Relaxed crystal structures

Be4AlO4N (R-3m), relaxed in r2SCAN:
{"group": "R-3m", "cell": {"a": 2.755, "c": 33.152}, "sites": [["Al", "3a", 0, 0, 0], ["N", "3b", 0, 0, 0.5], ["O", "6c", 0, 0, 0.3633], ["Be", "6c", 0, 0, 0.4125], ["O", "6c", 0, 0, 0.0949], ["Be", "6c", 0, 0, 0.1439]]}

Be4AlO4N (Imm2), relaxed in r2SCAN:
{"group": "Imm2", "cell": {"a": 2.823, "b": 14.015, "c": 3.847}, "sites": [["Al", "2a", 0, 0, 0], ["N", "2b", 0, 0.5, 0.7836], ["O", "4d", 0, 0.1094, 0.7461], ["Be", "4d", 0, 0.3956, -0.0078], ["O", "4d", 0, 0.2981, 0.7463], ["Be", "4d", 0, 0.2038, 0.0012]]}

Be4AlO4N (R-3m), relaxed in r2SCANh:
{"group": "R-3m", "cell": {"a": 2.749, "c": 33.074}, "sites": [["Al", "3a", 0, 0, 0], ["N", "3b", 0, 0, 0.5], ["O", "6c", 0, 0, 0.3633], ["Be", "6c", 0, 0, 0.4125], ["O", "6c", 0, 0, 0.0949], ["Be", "6c", 0, 0, 0.1439]]}

Be4AlO4N (P1), relaxed in r2SCAN:
{"group": "P1", "cell": {"a": 3.934, "b": 4.817, "c": 4.829, "alpha": 80.57, "beta": 66.05, "gamma": 65.85}, "sites": [["Al", "1a", 0, 0, 0], ["Be", "1a", 0.8162, 0.5838, 0.7949], ["Be", "1a", 0.5835, 0.2102, 0.6081], ["Be", "1a", 0.4036, 0.7851, 0.4059], ["Be", "1a", 0.1894, 0.3956, 0.2046], ["N", "1a", 0.1582, 0.3118, 0.901], ["O", "1a", 0.9489, 0.8924, 0.6849], ["O", "1a", 0.5313, 0.0917, 0.3169], ["O", "1a", 0.3613, 0.6858, 0.1126], ["O", "1a", 0.7477, 0.5007, 0.5021]]}

Be4AlO4N (P3m1), relaxed in r2SCAN:
{"group": "P3m1", "cell": {"a": 2.755, "c": 11.058}, "sites": [["Al", "1a", 0, 0, 0], ["O", "1c", "2/3", "1/3", 0.0896], ["Be", "1c", "2/3", "1/3", 0.2375], ["O", "1a", 0, 0, 0.2845], ["Be", "1a", 0, 0, 0.4331], ["O", "1c", "2/3", "1/3", 0.4801], ["Be", "1c", "2/3", "1/3", 0.6275], ["N", "1a", 0, 0, 0.6953], ["Be", "1b", "1/3", "2/3", 0.7637], ["O", "1b", "1/3", "2/3", 0.9098]]}
